Relaxed crystal structures

Na2PbHfF8 (I-4), relaxed in r2SCAN:
{"group": "I-4", "cell": {"a": 5.608, "c": 10.859}, "sites": [["Na", "2a", 0, 0, 0], ["Na", "2c", 0, 0.5, 0.25], ["Pb", "2b", 0, 0, 0.5], ["Hf", "2d", 0, 0.5, 0.75], ["F", "8g", 0.1477, 0.3115, 0.9035], ["F", "8g", 0.2106, 0.2242, 0.6804]]}

Na3PbF6 (P21/c), relaxed in r2SCAN:
{"group": "P2_1/n", "cell": {"a": 5.79, "b": 5.943, "c": 8.39, "beta": 91.94}, "sites": [["Pb", "2a", 0, 0, 0], ["Na", "2d", 0, 0, 0.5], ["Na", "4e", 0.5123, 0.9438, 0.2257], ["F", "4e", 0.1442, 0.0907, 0.2437], ["F", "4e", 0.6711, 0.1766, 0.0486], ["F", "4e", 0.1841, 0.3021, 0.9022]]}

Na2PbF4 (Fd-3m), relaxed in r2SCAN:
{"group": "Fd-3m", "origin": 2, "cell": {"a": 9.672}, "sites": [["Pb", "8a", 0.125, 0.125, 0.125], ["Na", "16d", 0.5, 0.5, 0.5], ["F", "32e", 0.2626, 0.2626, 0.2626]]}

PbHfF6 (R-3m), relaxed in r2SCAN:
{"group": "R-3m", "cell": {"a": 7.33, "c": 7.403}, "sites": [["Hf", "3a", 0, 0, 0], ["Pb", "3b", 0, 0, 0.5], ["F", "18h", 0.1237, 0.8763, 0.1669]]}

PbHfF7 (Pm), relaxed in r2SCAN:
{"group": "Pm", "cell": {"a": 6.109, "b": 5.853, "c": 8.505, "beta": 104.87}, "sites": [["Pb", "1a", 0.816, 0, 0.81], ["Pb", "1b", 0.1188, 0.5, 0.2177], ["Hf", "1a", 0.6414, 0, 0.2775], ["Hf", "1b", 0.2852, 0.5, 0.7361], ["F", "1a", 0.5804, 0, 0.0405], ["F", "1a", 0.6821, 0, 0.5136], ["F", "2c", 0.0487, 0.2611, 0.6964], ["F", "2c", 0.5156, 0.2659, 0.725], ["F", "2c", -0.0038, 0.2701, 0.0362], ["F", "1b", 0.3537, 0.5, 0.9716], ["F", "1b", 0.2284, 0.5, 0.4705], ["F", "2c", 0.8729, 0.2534, 0.3015], ["F", "2c", 0.3964, 0.2461, 0.266]]}

PbHfF7 (P1), relaxed in r2SCAN:
{"group": "P1", "cell": {"a": 5.99, "b": 5.682, "c": 8.268, "alpha": 89.74, "beta": 103.37, "gamma": 90.77}, "sites": [["Pb", "1a", 0.83, 0, 0.805], ["Pb", "1a", 0.6717, 0.0331, 0.2626], ["Hf", "1a", 0.138, 0.5111, 0.1929], ["Hf", "1a", 0.2863, 0.512, 0.7145], ["F", "1a", 0.5834, 0.0515, 0.0157], ["F", "1a", 0.672, 1.0175, 0.5033], ["F", "1a", 0.1237, 0.2038, 0.6879], ["F", "1a", -0.0136, 0.6728, 0.6731], ["F", "1a", 0.5861, 0.3524, 0.747], ["F", "1a", 0.4527, 0.8171, 0.728], ["F", "1a", 1.0499, 0.2085, 0.0725], ["F", "1a", 0.9023, 0.6557, 0.0169], ["F", "1a", 0.2899, 0.5267, 0.9625], ["F", "1a", 0.2564, 0.5222, 0.4599], ["F", "1a", 0.8885, 0.3435, 0.3005], ["F", "1a", 0.9537, 0.8091, 0.3031], ["F", "1a", 0.4372, 0.3152, 0.2576], ["F", "1a", 0.3786, 0.7892, 0.2276]]}

PbHfF7 (P1), relaxed in r2SCAN:
{"group": "P1", "cell": {"a": 6.056, "b": 5.699, "c": 8.351, "alpha": 89.84, "beta": 104.28, "gamma": 90.86}, "sites": [["Pb", "1a", 0.83, 0, 0.805], ["Pb", "1a", 0.1626, 0.4986, 0.1977], ["Hf", "1a", 0.6842, 0.0223, 0.2731], ["Hf", "1a", 0.2968, 0.5096, 0.7195], ["F", "1a", 0.61, 0.0419, 0.0326], ["F", "1a", 0.6823, 0.0092, 0.5073], ["F", "1a", 0.124, 0.2091, 0.6907], ["F", "1a", 1.0045, 0.6777, 0.6772], ["F", "1a", 0.5918, 0.347, 0.7429], ["F", "1a", 0.4616, 0.814, 0.726], ["F", "1a", 0.083, 0.1895, 0.0668], ["F", "1a", 0.9258, 0.6464, 0.012], ["F", "1a", 0.3296, 0.5257, 0.9636], ["F", "1a", 0.2697, 0.5211, 0.462], ["F", "1a", 0.9107, 0.2921, 0.3057], ["F", "1a", 0.9301, 0.7907, 0.2988], ["F", "1a", 0.4727, 0.3064, 0.2702], ["F", "1a", 0.4033, 0.7943, 0.2381]]}

PbHfF7 (P1), relaxed in r2SCAN:
{"group": "P1", "cell": {"a": 6.036, "b": 5.604, "c": 8.329, "alpha": 89.5, "beta": 103.87, "gamma": 91.12}, "sites": [["Pb", "1a", 0.82, 0, 0.805], ["Pb", "1a", 0.2829, 0.5152, 0.7104], ["Hf", "1a", 0.153, 0.5078, 0.1832], ["Hf", "1a", 0.6752, 0.032, 0.2641], ["F", "1a", 0.5986, 0.0413, 0.0218], ["F", "1a", 0.6904, 0.0361, 0.5008], ["F", "1a", 0.1278, 0.1888, 0.6936], ["F", "1a", 0.969, 0.6662, 0.665], ["F", "1a", 0.5983, 0.3685, 0.7483], ["F", "1a", 0.4385, 0.8395, 0.7062], ["F", "1a", 0.081, 0.2051, 0.0585], ["F", "1a", 0.9137, 0.6494, 0.0092], ["F", "1a", 0.3124, 0.5554, 0.9744], ["F", "1a", 0.2517, 0.5122, 0.443], ["F", "1a", 0.8945, 0.3185, 0.2755], ["F", "1a", 0.9332, 0.8086, 0.2873], ["F", "1a", 0.4556, 0.3116, 0.2524], ["F", "1a", 0.3987, 0.7986, 0.2385]]}

PbHfF7 (Pm), relaxed in PBE:
{"group": "Pm", "cell": {"a": 6.236, "b": 5.902, "c": 8.757, "beta": 105.58}, "sites": [["Pb", "1a", 0.816, 0, 0.81], ["Pb", "1b", 0.0988, 0.5, 0.2256], ["Hf", "1a", 0.6235, 0, 0.28], ["Hf", "1b", 0.2906, 0.5, 0.7398], ["F", "1a", 0.5739, 0, 0.0493], ["F", "1a", 0.6922, 0, 0.5148], ["F", "2c", 0.0567, 0.2609, 0.7096], ["F", "2c", 0.5154, 0.2655, 0.7223], ["F", "2c", -0.0054, 0.2704, 0.0421], ["F", "1b", 0.3729, 0.5, 0.9683], ["F", "1b", 0.213, 0.5, 0.4743], ["F", "2c", 0.8553, 0.2536, 0.3012], ["F", "2c", 0.3853, 0.2456, 0.2731]]}

PbF2 (Fm-3m), relaxed in PBE:
{"group": "Fm-3m", "cell": {"a": 6.001}, "sites": [["Pb", "4a", 0, 0, 0], ["F", "8c", 0.25, 0.25, 0.25]]}
